Relaxed point defects in SrSiAlN3 (Cc)

Each is one defect in a periodic cell, named by the atoms that it adds and removes. Nearby atoms may have rearranged, and its site needn't be the most stable one. Unless it was free, the lattice is the bulk crystal's, which may come from another functional.

Sr in place of one N atom (Al12N35Si12Sr13, charge +5), relaxed in r2SCAN:
72
Lattice="9.8647 0 0.0173 4.9324 -8.6437 0.0087 0.0359 0 -10.3156" pbc="T T T"
N 9.801 -7.2 -10.277
Si 8.194 -1.997 -10.282
Sr 5.006 -2.071 -10.046
N 2.913 -0.553 -9.651
N 2.523 -3.552 -9.625
N 7.296 -0.706 -9.584
N 7.696 -3.537 -9.465
Sr 7.339 -6.455 -9.401
N 12.668 -6.362 -9.436
Si 3.31 -0.826 -7.855
N 9.894 -4.028 -7.755
Al 11.736 -3.708 -7.828
Al 6.789 -0.852 -7.773
N 5.021 -6.93 -7.702
Si 13.156 -6.625 -7.733
Sr 5.011 -4.091 -7.75
Si 8.213 -3.725 -7.75
N 4.975 -1.162 -7.708
Sr 9.905 -1.059 -7.696
Sr 10.082 -6.779 -7.623
N 2.352 -2.059 -7.101
N 7.806 -8.003 -6.985
N 7.329 -5.035 -7.041
N 12.3 -7.912 -6.923
N 12.599 -5.148 -6.904
N 7.659 -2.274 -6.877
Al 6.571 -6.685 -6.764
Al 1.802 -1.986 -5.289
Sr 4.944 -1.903 -5.317
Si 8.222 -7.841 -5.228
Si 3.196 -4.911 -5.236
Al 6.702 -4.794 -5.208
N 4.893 -4.593 -5.192
Sr 9.933 -4.597 -5.211
Si 8.129 -2.01 -5.179
Al 11.594 -7.78 -5.147
N 9.822 -7.36 -5.061
N 9.823 -1.684 -5.115
Sr 4.611 -7.736 -5.007
N 7.001 -6.639 -4.759
N 2.366 -3.595 -4.492
N 2.861 -0.673 -4.386
N 12.482 -6.339 -4.268
N 7.65 -3.495 -4.331
N 7.154 -0.79 -4.333
Al 6.603 -6.661 -2.791
Sr 4.742 -3.959 -2.738
Si 8.147 -3.776 -2.697
Al 11.625 -3.723 -2.705
Si 3.09 -0.819 -2.683
N 4.818 -6.917 -2.592
Sr 9.923 -6.581 -2.618
Si 13.011 -6.591 -2.591
N 9.811 -3.951 -2.582
Sr 9.793 -1.18 -2.566
Al 6.604 -0.823 -2.489
N 7.287 -5.108 -2.02
N 2.272 -2.122 -1.96
N 4.72 -0.761 -1.95
N 7.533 -7.969 -1.835
N 12.199 -7.886 -1.785
N 12.52 -5.112 -1.711
N 7.39 -2.44 -1.6
Si 8.736 -8.371 -0.635
Al 6.677 -4.134 -0.607
Sr 4.686 -7.725 -0.159
Si 3.27 -4.9 -0.066
N 5.013 -4.664 -0.082
Al 1.834 -1.967 -0.132
Al 11.605 -7.703 -0.024
Sr 10.06 -4.527 -0.013
N 9.839 -1.714 0

Sr in place of one N atom (Al12N35Si12Sr13, charge -1), loosely relaxed in r2SCAN:
72
Lattice="9.8647 0 0.0173 4.9324 -8.6437 0.0087 0.0359 0 -10.3156" pbc="T T T"
N 9.844 -7.46 -10.272
Sr 4.851 -7.431 -10.224
N 7.07 -0.935 -9.686
N 7.231 -6.484 -9.606
N 2.397 -3.543 -9.648
N 7.733 -3.554 -9.498
N 2.66 -0.571 -9.456
Sr 11.471 -5.814 -9.041
Al 6.787 -6.673 -7.779
Sr 4.901 -4.149 -7.846
Si 8.188 -3.761 -7.805
Al 11.682 -3.638 -7.758
Si 3.183 -0.863 -7.78
Al 6.685 -0.92 -7.847
Si 13.284 -6.845 -7.711
N 9.875 -4.014 -7.719
N 4.858 -1.179 -7.704
Sr 9.857 -1.081 -7.733
Sr 9.718 -7.076 -7.512
N 5.069 -7.068 -7.445
N 12.161 -7.978 -6.95
N 7.341 -5.057 -7.045
N 7.654 -2.293 -6.95
N 2.288 -2.077 -7.007
N 12.554 -5.127 -6.86
N 7.662 -8.059 -6.84
Al 6.716 -4.921 -5.287
Al 11.639 -7.812 -5.167
Si 3.227 -4.896 -5.234
Sr 9.936 -4.704 -5.191
N 4.913 -4.567 -5.187
Si 8.12 -2.055 -5.246
Al 1.734 -1.979 -5.232
Sr 4.858 -1.87 -5.204
Si 8.115 -7.803 -5.13
Sr 4.948 -7.621 -5.058
N 9.791 -1.69 -5.134
N 9.804 -7.485 -5.044
N 2.353 -3.574 -4.521
N 7.175 -0.838 -4.503
N 7.217 -6.516 -4.446
N 7.659 -3.55 -4.385
N 12.601 -6.386 -4.346
N 2.658 -0.615 -4.3
N 9.87 -4.026 -2.671
Sr 5.066 -3.914 -2.662
Si 8.183 -3.749 -2.719
Al 11.688 -3.681 -2.73
Al 6.662 -0.927 -2.727
Al 6.721 -6.641 -2.637
Si 13.087 -6.583 -2.636
N 4.852 -1.224 -2.585
Si 3.184 -0.848 -2.623
N 4.903 -6.936 -2.521
Sr 9.875 -6.808 -2.527
Sr 9.816 -1.015 -2.529
N 12.147 -7.938 -2.05
N 7.395 -5.055 -1.898
N 12.701 -5.004 -1.93
N 2.234 -2.073 -1.884
N 7.646 -2.303 -1.813
N 7.667 -8.01 -1.74
Al 11.685 -7.946 -0.221
Si 3.421 -4.819 -0.235
Sr 9.707 -4.432 -0.207
N 5.055 -4.281 -0.192
Al 6.76 -4.86 -0.137
Si 8.055 -2.063 -0.079
Al 1.714 -1.949 -0.089
Si 8.104 -7.75 -0.033
Sr 4.786 -1.783 -0.009
N 9.74 -1.682 0.001

Sr in place of one N atom (Al12N35Si12Sr13, charge -3), loosely relaxed in r2SCAN:
72
Lattice="9.8647 0 0.0173 4.9324 -8.6437 0.0087 0.0359 0 -10.3156" pbc="T T T"
Sr 4.808 -7.403 -10.205
N 7.077 -0.955 -9.72
N 7.195 -6.507 -9.615
N 2.399 -3.541 -9.645
N 7.725 -3.572 -9.494
N 2.64 -0.598 -9.475
Sr 11.354 -5.768 -8.874
Sr 4.914 -4.171 -7.854
Al 6.723 -0.904 -7.867
Al 6.805 -6.665 -7.782
Si 8.208 -3.747 -7.802
Al 11.722 -3.57 -7.76
Si 3.184 -0.847 -7.798
Si 13.255 -6.838 -7.714
N 9.898 -3.861 -7.697
N 4.871 -1.219 -7.721
Sr 9.868 -1.068 -7.747
Sr 9.738 -7.289 -7.636
N 5.067 -6.991 -7.493
N 7.38 -5.058 -7.04
N 2.298 -2.028 -6.98
N 12.344 -8.068 -6.858
N 12.62 -5.024 -6.853
N 7.638 -2.29 -6.946
N 7.62 -8.064 -6.82
Al 6.749 -4.918 -5.284
Sr 10.001 -4.811 -5.291
Al 11.65 -7.812 -5.164
Si 3.253 -4.866 -5.237
Al 1.732 -1.967 -5.221
Si 8.128 -2.044 -5.246
Sr 4.862 -1.865 -5.209
Si 8.126 -7.803 -5.139
Sr 4.921 -7.589 -5.105
N 4.947 -4.577 -5.145
N 9.793 -1.649 -5.128
N 9.817 -7.54 -5.049
N 2.383 -3.55 -4.512
N 7.17 -0.848 -4.461
N 7.233 -6.518 -4.441
N 7.691 -3.55 -4.401
N 12.577 -6.359 -4.344
N 2.668 -0.614 -4.298
N 9.875 -4.054 -2.713
Si 8.195 -3.76 -2.736
Al 11.685 -3.688 -2.746
Al 6.657 -0.901 -2.688
Al 6.699 -6.646 -2.645
Si 13.069 -6.568 -2.636
Sr 5.069 -3.898 -2.632
N 4.84 -1.209 -2.556
Si 3.165 -0.847 -2.618
N 4.883 -6.937 -2.543
Sr 9.85 -6.816 -2.501
Sr 9.816 -0.975 -2.538
N 12.156 -7.914 -1.979
N 2.869 -4.981 -1.966
N 7.38 -5.055 -1.909
N 2.221 -2.085 -1.893
N 7.649 -2.311 -1.833
N 7.599 -8.028 -1.742
Sr 9.769 -4.425 -0.265
Si 3.314 -4.892 -0.2
N 5.001 -4.37 -0.179
Al 11.628 -7.88 -0.119
Al 6.745 -4.878 -0.135
Si 8.064 -2.093 -0.1
Al 1.703 -1.963 -0.096
Si 8.078 -7.762 -0.035
N 9.755 -7.473 -0.025
Sr 4.77 -1.821 0.007
N 9.737 -1.674 -0.023

Sr in place of one N atom (Al12N35Si12Sr13, charge +2, atomic moments summing to 0.5 μB), loosely relaxed in r2SCAN:
72
Lattice="9.8647 0 0.0173 4.9324 -8.6437 0.0087 0.0359 0 -10.3156" pbc="T T T"
Sr 4.949 -7.529 -10.279
N 9.853 -1.774 -10.251
N 7.412 -6.419 -9.82
N 12.389 -6.307 -9.589
N 2.361 -3.596 -9.598
N 7.317 -0.707 -9.631
N 7.597 -3.483 -9.497
N 2.709 -0.565 -9.525
Al 7.085 -6.596 -8.081
Si 12.955 -6.501 -7.958
Al 6.747 -0.852 -7.851
Sr 10.016 -6.871 -7.757
Sr 4.882 -3.773 -7.85
Si 8.102 -3.739 -7.817
Al 11.609 -3.723 -7.824
Sr 9.855 -1.161 -7.757
N 4.915 -1.096 -7.77
Si 3.227 -0.817 -7.838
N 9.785 -4.045 -7.741
N 7.181 -5.032 -7.086
N 2.334 -2.1 -7.088
N 7.688 -7.969 -6.954
N 12.304 -7.879 -7.048
N 12.453 -5.129 -6.879
N 7.6 -2.275 -6.926
Sr 5.15 -6.776 -6.365
Al 11.667 -7.728 -5.257
N 4.886 -4.523 -5.272
Al 1.797 -2.018 -5.29
Si 8.126 -7.751 -5.224
N 9.826 -7.422 -5.158
Si 3.191 -4.871 -5.227
Al 6.728 -4.811 -5.238
Sr 9.89 -4.658 -5.176
Si 8.123 -2.059 -5.247
Sr 4.942 -1.757 -5.201
N 9.823 -1.843 -5.183
N 7.131 -6.516 -4.51
N 2.326 -3.611 -4.466
N 7.294 -0.728 -4.504
N 2.681 -0.609 -4.383
Sr 14.57 -8.239 -4.288
N 12.682 -6.388 -4.329
N 7.626 -3.479 -4.334
Al 6.696 -6.592 -2.662
Al 11.646 -3.745 -2.671
Si 3.209 -0.854 -2.686
Al 6.713 -0.865 -2.708
Sr 9.872 -6.822 -2.599
Si 13.059 -6.544 -2.564
N 9.811 -3.999 -2.56
Sr 4.902 -3.92 -2.612
Si 8.115 -3.723 -2.642
N 4.894 -1.172 -2.641
N 4.879 -6.817 -2.378
Sr 9.919 -1.41 -2.3
N 12.187 -7.888 -1.94
N 7.212 -4.974 -1.942
N 2.364 -2.146 -1.872
N 7.638 -8.021 -1.831
N 12.524 -5.095 -1.756
N 7.615 -2.248 -1.744
Si 8.158 -7.802 -0.157
Al 11.622 -7.793 -0.16
Al 6.663 -4.832 -0.165
N 9.826 -7.549 -0.058
Si 3.161 -4.858 -0.092
Al 1.805 -2.009 -0.057
Sr 4.941 -1.753 -0.066
Sr 9.841 -4.734 0.004
N 4.847 -4.583 -0.007
Si 8.108 -2.032 -0.031

Sr in place of one N atom (Al12N35Si12Sr13, charge +4, atomic moments summing to 0.5 μB), loosely relaxed in r2SCAN:
72
Lattice="9.8647 0 0.0173 4.9324 -8.6437 0.0087 0.0359 0 -10.3156" pbc="T T T"
Sr 10.055 -4.548 -10.285
Si 8.196 -1.993 -10.276
Sr 5.043 -2.061 -10.035
N 2.931 -0.587 -9.659
N 2.502 -3.56 -9.625
N 7.314 -0.695 -9.577
Sr 7.39 -6.503 -9.47
N 7.672 -3.508 -9.455
N 12.665 -6.359 -9.437
Si 3.317 -0.822 -7.857
Sr 5.036 -4.113 -7.761
Si 8.217 -3.734 -7.754
Al 11.743 -3.689 -7.82
Al 6.789 -0.84 -7.769
N 4.994 -6.91 -7.663
Si 13.137 -6.615 -7.726
N 9.909 -3.95 -7.715
N 4.977 -1.166 -7.702
Sr 9.907 -1.063 -7.703
Sr 10.057 -6.725 -7.644
N 2.362 -2.048 -7.095
N 7.811 -7.996 -6.99
N 7.335 -5.022 -7.01
N 12.29 -7.902 -6.925
N 12.598 -5.131 -6.898
N 7.657 -2.268 -6.877
Al 6.578 -6.674 -6.8
Al 1.795 -1.988 -5.29
Sr 4.946 -1.898 -5.318
Si 8.221 -7.837 -5.233
Al 11.589 -7.771 -5.159
Si 3.194 -4.903 -5.226
Al 6.695 -4.797 -5.199
N 4.886 -4.571 -5.172
Sr 9.913 -4.599 -5.209
Si 8.125 -2.007 -5.184
N 9.818 -7.351 -5.055
N 9.82 -1.682 -5.108
Sr 4.616 -7.733 -5.02
N 7.002 -6.64 -4.756
N 2.344 -3.598 -4.487
N 2.851 -0.674 -4.403
N 12.489 -6.34 -4.27
N 7.644 -3.49 -4.322
N 7.154 -0.786 -4.348
Al 6.607 -6.668 -2.785
Sr 4.733 -3.917 -2.719
Si 8.14 -3.775 -2.686
Al 11.61 -3.729 -2.694
Si 3.098 -0.837 -2.705
N 4.825 -6.944 -2.588
Sr 9.941 -6.584 -2.602
Si 13.019 -6.603 -2.592
N 9.802 -3.968 -2.575
Sr 9.774 -1.171 -2.559
Al 6.598 -0.836 -2.513
N 7.277 -5.11 -2.009
N 2.244 -2.114 -1.971
N 4.726 -0.829 -1.996
N 7.583 -7.975 -1.863
N 12.196 -7.902 -1.801
N 12.524 -5.12 -1.718
N 7.4 -2.434 -1.597
Si 8.752 -8.411 -0.639
Al 6.667 -4.147 -0.585
Sr 4.705 -7.714 -0.122
Si 3.256 -4.896 -0.067
N 4.99 -4.637 -0.089
Al 1.829 -1.981 -0.136
Al 11.616 -7.714 -0.032
N 9.799 -7.265 0.008
N 9.84 -1.714 0.002

Sr in place of one N atom (Al12N35Si12Sr13, charge -2, atomic moments summing to 0.5 μB), loosely relaxed in r2SCAN:
72
Lattice="9.8647 0 0.0173 4.9324 -8.6437 0.0087 0.0359 0 -10.3156" pbc="T T T"
Sr 4.825 -7.411 -10.23
N 7.066 -0.947 -9.701
N 7.208 -6.498 -9.612
N 2.4 -3.544 -9.644
N 7.724 -3.561 -9.492
N 2.646 -0.579 -9.462
Sr 11.408 -5.786 -8.946
Al 6.701 -0.927 -7.855
Al 6.793 -6.67 -7.782
Sr 4.9 -4.175 -7.848
Si 8.195 -3.757 -7.802
Al 11.698 -3.595 -7.752
Si 3.173 -0.857 -7.785
Si 13.267 -6.864 -7.742
N 9.885 -3.932 -7.707
N 4.857 -1.193 -7.713
Sr 9.854 -1.08 -7.737
Sr 9.735 -7.224 -7.597
N 5.063 -7.039 -7.479
N 7.354 -5.06 -7.045
N 2.283 -2.044 -6.988
N 12.244 -8.029 -6.909
N 12.577 -5.063 -6.857
N 7.641 -2.295 -6.944
N 7.641 -8.059 -6.829
Al 6.734 -4.916 -5.286
Al 11.65 -7.814 -5.164
Si 3.237 -4.878 -5.243
Sr 9.971 -4.765 -5.244
N 4.93 -4.575 -5.166
Si 8.126 -2.051 -5.243
Al 1.734 -1.969 -5.219
Sr 4.861 -1.866 -5.204
Si 8.129 -7.797 -5.136
Sr 4.937 -7.6 -5.086
N 9.819 -7.506 -5.057
N 9.792 -1.664 -5.128
N 2.375 -3.556 -4.514
N 7.175 -0.844 -4.477
N 7.229 -6.514 -4.445
N 7.679 -3.55 -4.392
N 12.592 -6.371 -4.348
N 2.668 -0.608 -4.298
N 9.877 -4.038 -2.696
Si 8.193 -3.755 -2.726
Al 11.692 -3.68 -2.74
Al 6.662 -0.909 -2.702
Al 6.714 -6.641 -2.643
Si 13.083 -6.568 -2.641
Sr 5.082 -3.903 -2.643
N 4.847 -1.21 -2.567
Si 3.174 -0.845 -2.618
N 4.897 -6.937 -2.537
Sr 9.869 -6.807 -2.502
Sr 9.815 -0.995 -2.533
N 12.164 -7.921 -2.008
N 2.874 -4.981 -1.968
N 7.391 -5.056 -1.901
N 2.229 -2.077 -1.882
N 7.649 -2.306 -1.823
N 7.63 -8.017 -1.737
Al 11.663 -7.907 -0.165
Si 3.353 -4.871 -0.216
Sr 9.742 -4.416 -0.243
N 5.016 -4.344 -0.179
Al 6.75 -4.867 -0.134
Si 8.057 -2.078 -0.089
Al 1.708 -1.954 -0.086
Si 8.094 -7.754 -0.034
N 9.783 -7.477 0.014
Sr 4.773 -1.807 -0.001
N 9.737 -1.674 -0.009

Al in place of one N atom (Al13N35Si12Sr12, charge +2), loosely relaxed in r2SCAN:
72
Lattice="9.8647 0 0.0173 4.9324 -8.6437 0.0087 0.0359 0 -10.3156" pbc="T T T"
N 9.854 -1.725 -10.284
N 7.289 -6.512 -9.71
N 2.287 -3.644 -9.584
N 7.332 -0.707 -9.631
N 12.509 -6.361 -9.483
N 7.558 -3.464 -9.524
N 2.736 -0.607 -9.503
Sr 4.65 -3.516 -7.971
Al 7.056 -6.827 -7.925
Al 6.779 -0.851 -7.854
Si 12.872 -6.401 -7.773
Si 8.002 -3.734 -7.84
Al 11.464 -3.722 -7.814
N 4.965 -1.106 -7.794
Si 3.278 -0.839 -7.829
Sr 10.026 -6.881 -7.714
N 9.661 -4.106 -7.737
Sr 9.846 -1.09 -7.728
N 6.977 -5.039 -7.177
N 2.361 -2.137 -7.094
N 12.354 -7.896 -7.027
Al 5.153 -5.964 -7.028
N 7.906 -8.045 -6.905
N 7.592 -2.276 -6.908
N 12.122 -5.136 -6.765
N 4.827 -4.906 -5.476
Al 6.726 -4.946 -5.256
Al 1.841 -2.055 -5.269
Si 8.222 -7.81 -5.19
Al 11.715 -7.789 -5.224
Si 3.092 -4.983 -5.221
Si 8.156 -2.079 -5.229
N 9.86 -1.85 -5.176
Sr 5.013 -1.77 -5.171
N 9.904 -7.521 -5.099
Sr 9.899 -4.696 -5.149
Sr 4.952 -7.873 -4.895
N 7.296 -6.53 -4.479
N 7.357 -0.754 -4.469
N 2.462 -3.618 -4.413
N 7.565 -3.532 -4.356
N 2.713 -0.639 -4.365
N 12.576 -6.413 -4.273
Al 6.74 -6.642 -2.659
Si 3.227 -0.882 -2.669
Al 6.746 -0.88 -2.696
Sr 9.917 -6.831 -2.586
Si 13.073 -6.637 -2.589
Sr 4.886 -3.991 -2.592
N 9.81 -4.039 -2.595
Si 8.113 -3.751 -2.64
Al 11.648 -3.763 -2.639
N 4.917 -1.211 -2.639
N 4.905 -6.939 -2.525
Sr 9.891 -1.197 -2.506
N 12.197 -7.923 -1.868
N 7.217 -5.011 -1.893
N 2.352 -2.155 -1.871
N 7.674 -8.045 -1.797
N 7.641 -2.264 -1.766
N 12.533 -5.165 -1.733
Si 8.149 -7.808 -0.113
Al 11.627 -7.77 -0.1
Si 3.136 -4.899 -0.066
Al 6.638 -4.878 -0.104
Al 1.777 -2.018 -0.079
Si 8.127 -2.019 -0.065
Sr 4.997 -1.712 -0.134
Sr 4.877 -7.578 0
N 9.819 -7.49 -0.007
Sr 9.773 -4.718 -0.005
N 4.821 -4.578 0.002

Al in place of one N atom (Al13N35Si12Sr12, charge +4), loosely relaxed in r2SCAN:
72
Lattice="9.8647 0 0.0173 4.9324 -8.6437 0.0087 0.0359 0 -10.3156" pbc="T T T"
N 9.787 -7.407 -10.257
N 5.128 -4.746 -10.161
N 2.506 -3.622 -9.601
N 7.326 -0.738 -9.648
N 12.674 -6.412 -9.466
N 7.743 -3.544 -9.543
N 2.668 -0.569 -9.492
Al 6.273 -5.822 -8.992
N 5.065 -6.864 -7.821
Si 13.148 -6.611 -7.775
Si 8.189 -3.757 -7.845
Al 11.684 -3.792 -7.818
N 4.957 -1.086 -7.779
Sr 9.973 -1.098 -7.771
Si 3.259 -0.864 -7.828
Al 6.795 -0.864 -7.843
Sr 9.909 -6.886 -7.703
N 9.852 -4.117 -7.734
Sr 4.8 -3.661 -7.671
N 7.119 -5.056 -7.322
N 2.424 -2.184 -7.071
N 12.343 -7.925 -6.983
N 7.651 -2.314 -6.963
N 7.739 -8.133 -6.865
N 12.614 -5.168 -6.895
Al 6.623 -6.749 -6.783
Al 6.66 -4.765 -5.272
Al 1.83 -2.027 -5.282
Si 8.19 -2.046 -5.284
Si 8.176 -7.876 -5.179
Al 11.635 -7.767 -5.208
Si 3.222 -4.908 -5.221
Sr 10.003 -4.7 -5.162
N 4.888 -4.488 -5.193
Sr 4.967 -1.716 -5.165
N 9.869 -1.747 -5.22
N 9.819 -7.464 -5.073
Sr 4.655 -7.828 -5.027
N 7.018 -6.577 -4.817
N 7.323 -0.767 -4.459
N 2.368 -3.621 -4.446
N 7.731 -3.526 -4.438
N 12.537 -6.358 -4.295
N 2.691 -0.632 -4.302
Al 6.611 -6.706 -2.799
Si 8.179 -3.812 -2.768
Sr 4.781 -3.835 -2.747
Al 6.713 -0.889 -2.66
N 4.844 -7.081 -2.625
Si 13.059 -6.639 -2.61
N 9.845 -4.067 -2.578
Al 11.679 -3.789 -2.643
Sr 9.934 -1.255 -2.631
N 4.898 -1.14 -2.588
Si 3.211 -0.857 -2.628
Sr 9.873 -6.858 -2.528
N 7.19 -5.074 -2.161
N 2.38 -2.173 -1.879
N 7.599 -8 -1.787
N 12.164 -7.914 -1.842
N 12.668 -5.144 -1.698
N 7.484 -2.457 -1.691
Al 6.735 -4.242 -0.617
Sr 4.798 -7.838 -0.192
Si 8.044 -7.719 -0.056
Al 11.614 -7.744 -0.058
Al 1.824 -2.033 -0.103
Si 8.17 -2.034 -0.051
Si 3.292 -4.954 -0.024
Sr 9.976 -4.663 0
N 9.847 -1.786 -0.045
Sr 4.889 -1.627 -0.032

Al in place of one N atom (Al13N35Si12Sr12, charge +6), loosely relaxed in r2SCAN:
72
Lattice="9.8647 0 0.0173 4.9324 -8.6437 0.0087 0.0359 0 -10.3156" pbc="T T T"
N 9.841 -7.365 -10.282
Sr 5.024 -1.844 -10.288
N 5.13 -4.692 -10.165
N 2.513 -3.6 -9.591
N 7.337 -0.742 -9.617
N 12.69 -6.396 -9.451
N 7.716 -3.543 -9.51
N 2.704 -0.511 -9.54
Al 5.963 -5.459 -8.735
N 5.055 -6.785 -7.794
Al 11.641 -3.765 -7.818
Si 8.178 -3.716 -7.82
N 4.95 -1.034 -7.788
Si 3.263 -0.81 -7.824
Al 6.796 -0.845 -7.819
Sr 9.956 -6.865 -7.684
Si 13.118 -6.577 -7.747
N 9.826 -4.105 -7.727
Sr 9.93 -1.071 -7.736
Sr 4.645 -3.469 -7.475
N 7.067 -4.995 -7.3
N 2.395 -2.133 -7.105
N 12.362 -7.913 -6.969
N 7.75 -8.086 -6.882
N 12.576 -5.141 -6.876
N 7.636 -2.29 -6.927
Al 6.642 -6.723 -6.778
Al 1.837 -2.012 -5.286
Si 8.206 -7.866 -5.185
Al 11.667 -7.756 -5.192
Si 3.204 -4.911 -5.193
Al 6.648 -4.749 -5.24
Sr 9.995 -4.664 -5.164
N 4.876 -4.504 -5.173
Si 8.195 -2.033 -5.25
N 9.874 -1.741 -5.207
N 9.848 -7.464 -5.082
Sr 5.029 -1.656 -5.088
Sr 4.674 -7.806 -5.017
N 7.045 -6.564 -4.822
N 2.368 -3.606 -4.449
N 7.713 -3.513 -4.4
N 7.342 -0.75 -4.419
N 12.546 -6.355 -4.262
N 2.73 -0.632 -4.321
Al 6.646 -6.691 -2.827
Sr 4.795 -3.868 -2.756
Si 8.195 -3.82 -2.746
Al 11.681 -3.773 -2.651
Si 3.235 -0.894 -2.658
N 4.883 -7.046 -2.598
Sr 9.965 -6.793 -2.587
Si 13.089 -6.64 -2.588
N 9.856 -4.054 -2.572
Sr 9.916 -1.249 -2.623
Al 6.73 -0.889 -2.621
N 4.913 -1.154 -2.521
N 7.248 -5.111 -2.105
N 2.371 -2.16 -1.882
N 7.655 -7.997 -1.837
N 12.216 -7.927 -1.818
N 12.665 -5.139 -1.69
N 7.474 -2.48 -1.645
Al 6.776 -4.212 -0.626
Si 8.325 -8.029 -0.275
Sr 4.869 -7.821 -0.174
Al 1.82 -2.033 -0.113
Al 11.678 -7.759 -0.05
Si 3.255 -4.942 -0.025
Sr 9.974 -4.648 -0.008
Si 8.188 -2.023 -0.027
N 9.859 -1.775 -0.014

Al in place of one N atom (Al13N35Si12Sr12, charge -2), loosely relaxed in r2SCAN:
72
Lattice="9.8647 0 0.0173 4.9324 -8.6437 0.0087 0.0359 0 -10.3156" pbc="T T T"
Sr 4.743 -1.741 -10.288
Sr 4.789 -7.492 -10.183
N 2.533 -3.356 -9.69
N 7.084 -0.914 -9.679
N 7.15 -6.482 -9.633
N 7.76 -3.566 -9.486
Al 12.201 -6.141 -9.415
N 2.536 -0.535 -9.423
Al 11.7 -3.896 -7.904
Al 6.75 -6.671 -7.788
Sr 4.916 -4.059 -7.802
Si 8.178 -3.759 -7.784
Si 3.175 -0.865 -7.779
Al 6.7 -0.901 -7.825
Sr 9.91 -6.897 -7.741
N 9.856 -3.974 -7.661
N 4.864 -1.171 -7.726
Sr 9.9 -1.16 -7.724
N 4.985 -7.016 -7.489
Si 13.149 -6.696 -7.518
N 2.319 -2.174 -7.06
N 7.293 -5.044 -7.05
N 7.686 -8.033 -6.881
N 12.247 -8.03 -6.857
N 7.625 -2.295 -6.917
N 12.625 -5.133 -6.721
Al 6.745 -4.911 -5.265
Al 1.771 -2.001 -5.281
Si 8.147 -7.776 -5.194
Sr 9.994 -4.699 -5.188
Si 8.138 -2.054 -5.223
Sr 4.886 -1.824 -5.214
Al 11.643 -7.804 -5.13
Sr 4.95 -7.643 -5.079
N 9.827 -7.445 -5.076
Si 3.273 -4.864 -5.12
N 4.954 -4.532 -5.104
N 9.816 -1.689 -5.133
N 7.217 -6.527 -4.453
N 2.369 -3.551 -4.466
N 7.717 -3.556 -4.362
N 7.206 -0.833 -4.448
N 2.692 -0.608 -4.361
N 12.613 -6.375 -4.296
Al 6.669 -6.637 -2.65
Si 8.209 -3.763 -2.671
Al 11.682 -3.671 -2.693
Al 6.654 -0.903 -2.694
Si 3.159 -0.835 -2.662
Si 13.072 -6.565 -2.601
N 9.884 -4.062 -2.594
Sr 5.117 -3.844 -2.64
N 4.836 -1.192 -2.59
N 4.87 -6.969 -2.486
Sr 9.77 -6.786 -2.524
Sr 9.803 -1.02 -2.539
N 12.084 -7.89 -2.003
N 7.362 -5.063 -1.908
N 2.898 -4.958 -1.94
N 2.209 -2.045 -1.91
N 7.552 -8.029 -1.774
N 7.627 -2.306 -1.798
Al 11.459 -7.985 -0.225
Si 3.398 -4.623 -0.243
N 5.059 -4.232 -0.163
Si 7.97 -7.785 -0.055
Al 6.761 -4.845 -0.135
Si 8.06 -2.084 -0.069
Al 1.682 -1.893 -0.115
N 9.644 -7.648 -0.046
Sr 9.87 -4.588 -0.008
N 9.725 -1.66 -0.002

Al in place of one N atom (Al13N35Si12Sr12, charge +3, atomic moments summing to 0.4 μB), loosely relaxed in r2SCAN:
72
Lattice="9.8647 0 0.0173 4.9324 -8.6437 0.0087 0.0359 0 -10.3156" pbc="T T T"
N 9.85 -1.74 -10.282
N 7.264 -6.515 -9.725
N 2.282 -3.662 -9.591
N 7.321 -0.72 -9.624
N 12.579 -6.39 -9.471
N 7.567 -3.478 -9.511
N 2.725 -0.607 -9.513
Al 7.107 -6.743 -7.955
Sr 4.638 -3.464 -8.005
Al 6.767 -0.868 -7.852
Si 12.905 -6.477 -7.774
Si 8.014 -3.734 -7.832
Al 11.479 -3.742 -7.821
N 4.937 -1.063 -7.774
Si 3.242 -0.831 -7.836
Sr 10.041 -6.904 -7.715
N 9.67 -4.135 -7.707
Sr 9.84 -1.11 -7.739
N 6.964 -5.039 -7.152
N 2.352 -2.145 -7.104
N 12.36 -7.923 -7.019
Al 5.193 -5.846 -6.952
N 7.791 -8.034 -6.913
N 7.583 -2.29 -6.905
N 12.253 -5.147 -6.814
N 4.845 -4.849 -5.425
Al 1.832 -2.052 -5.277
Si 8.197 -7.808 -5.193
Al 11.702 -7.797 -5.218
Si 3.105 -4.977 -5.207
Al 6.747 -4.921 -5.201
Si 8.156 -2.074 -5.227
Sr 5.002 -1.777 -5.165
N 9.855 -1.838 -5.188
N 9.883 -7.517 -5.144
Sr 9.909 -4.696 -5.126
Sr 4.932 -7.883 -4.891
N 7.281 -6.529 -4.48
N 7.35 -0.754 -4.468
N 2.435 -3.624 -4.426
N 2.705 -0.637 -4.372
N 12.573 -6.415 -4.282
N 7.588 -3.519 -4.342
Al 6.733 -6.645 -2.661
Si 3.221 -0.881 -2.674
Al 6.745 -0.883 -2.694
Sr 9.912 -6.845 -2.586
Si 13.07 -6.641 -2.591
Sr 4.883 -3.977 -2.581
N 9.811 -4.04 -2.585
Si 8.116 -3.752 -2.629
Al 11.648 -3.77 -2.635
N 4.913 -1.194 -2.646
N 4.9 -6.947 -2.541
Sr 9.89 -1.224 -2.517
N 12.199 -7.928 -1.866
N 7.211 -5.014 -1.898
N 2.359 -2.161 -1.875
N 7.668 -8.046 -1.797
N 7.63 -2.27 -1.755
N 12.536 -5.173 -1.729
Sr 4.99 -1.691 -0.158
Si 8.149 -7.81 -0.119
Al 11.637 -7.775 -0.098
Sr 4.893 -7.619 -0.064
Si 3.15 -4.905 -0.066
Al 6.633 -4.867 -0.115
Al 1.775 -2.03 -0.086
Si 8.123 -2.027 -0.06
N 9.821 -7.478 0.001
Sr 9.774 -4.711 -0.014
N 4.825 -4.562 0.008
